Relaxed structures: ZnS0.3125Se0.6875/In0.625Ga0.375P on Ge(110)

Each layer is strained to the substrate's lattice, and an alloy is one quasirandom cell.

A superlattice of the two layers (Ga12In20P32S10Se22Zn32), relaxed in r2SCAN:
128
Lattice="7.9903 0 0 0 11.3 0 0 0 31.8388" pbc="T T T"
Zn 7.984 5.67 0.818
Zn 3.993 11.279 0.836
Zn 3.995 5.701 0.897
Se 1.991 9.816 0.932
Se 5.987 9.818 0.917
Zn 7.977 0.019 0.984
S 1.997 4.344 1.028
S 5.986 4.343 1.053
Se 3.996 1.447 2.812
Zn 1.924 2.803 2.824
S 7.968 1.449 2.876
Zn 6.042 2.852 2.894
S 4 7.004 2.879
Se 7.976 7.019 2.87
Zn 2.063 8.342 2.893
Zn 5.918 8.358 2.879
Zn 3.981 0.01 4.791
Zn 7.979 0.049 4.759
Se 1.995 4.227 4.807
S 5.981 4.217 4.816
Zn 7.916 5.549 4.803
Zn 4.054 5.591 4.753
Se 1.984 9.891 4.789
Se 5.984 9.894 4.787
Se 4.003 1.457 6.761
Se 7.976 1.457 6.777
Zn 2.001 2.862 6.83
Zn 5.984 2.91 6.778
Se 3.998 6.999 6.771
Se 7.975 7.001 6.762
Zn 1.985 8.423 6.751
Zn 5.991 8.438 6.757
S 1.999 4.237 8.724
S 5.99 4.235 8.722
Zn 7.987 5.514 8.706
Se 1.994 9.871 8.723
Se 5.994 9.873 8.726
Zn 4.001 11.28 8.7
Zn 7.981 0.02 8.765
Zn 3.999 5.554 8.771
Se 4.002 1.459 10.636
S 7.977 1.454 10.625
Zn 1.932 2.798 10.581
Zn 6.049 2.844 10.626
Se 7.985 7.012 10.634
Zn 5.926 8.363 10.648
S 4.007 6.992 10.651
Zn 2.071 8.353 10.653
Zn 7.987 0.013 12.488
S 5.992 4.23 12.538
Zn 4.065 5.593 12.542
Se 2.004 4.242 12.552
Zn 7.925 5.557 12.585
Se 1.996 9.862 12.579
Se 5.993 9.861 12.585
Zn 3.994 11.265 12.567
Se 7.981 1.512 14.447
Se 4.01 1.462 14.501
Zn 5.969 2.965 14.529
Se 7.982 7.076 14.506
Zn 2.026 2.907 14.6
Se 4.007 6.994 14.591
Zn 2.018 8.479 14.615
Zn 5.976 8.498 14.637
P 2.104 4.221 16.509
P 5.895 4.223 16.483
P 2.003 9.804 16.511
P 5.995 9.808 16.532
In 0.003 11.288 16.613
In 0.003 5.589 16.691
Ga 4.001 5.571 16.662
In 3.999 11.283 16.695
P 3.998 6.898 18.628
P 0.007 1.449 18.656
In 2.042 2.922 18.677
In 5.958 2.917 18.655
In 2.044 8.477 18.652
In 5.956 8.471 18.663
P 3.998 1.337 18.827
P 0.006 7.026 18.755
P 1.999 4.466 20.69
P 5.999 4.463 20.675
Ga 4 5.743 20.705
Ga 0.004 5.761 20.722
In 0.005 11.268 20.709
P 2.11 9.858 20.78
P 5.89 9.858 20.785
Ga 4 11.259 20.752
P 4 1.363 22.623
P 0.005 7.182 22.615
P 0.004 1.477 22.713
In 2.039 2.918 22.672
In 5.96 2.92 22.665
P 4.001 7.073 22.71
Ga 2.038 8.448 22.682
Ga 5.963 8.449 22.684
P 2.001 9.758 24.645
P 5.998 9.759 24.645
P 2.111 4.335 24.745
P 5.887 4.333 24.743
In 0.004 5.73 24.716
Ga 4 5.72 24.71
In 0.004 11.281 24.725
In 4 11.276 24.734
P 0.003 1.423 26.803
In 2.041 2.902 26.832
In 5.956 2.903 26.836
P 3.999 6.909 26.766
In 2.035 8.461 26.81
In 5.961 8.462 26.809
P 3.999 1.299 26.911
P 0.003 7.011 26.894
P 1.998 4.444 28.85
Ga 3.996 5.736 28.825
In 0.001 0.009 28.901
P 5.994 4.442 28.86
Ga 0.001 5.743 28.856
P 2.095 9.885 28.905
P 5.898 9.885 28.902
Ga 3.997 11.284 28.884
Ga 2.013 8.39 30.724
Ga 5.976 8.386 30.717
P 3.994 1.332 30.802
In 2.016 2.861 30.8
In 5.974 2.86 30.817
P 0 7.098 30.785
P 3.994 7.06 30.803
P 0.001 1.415 30.981
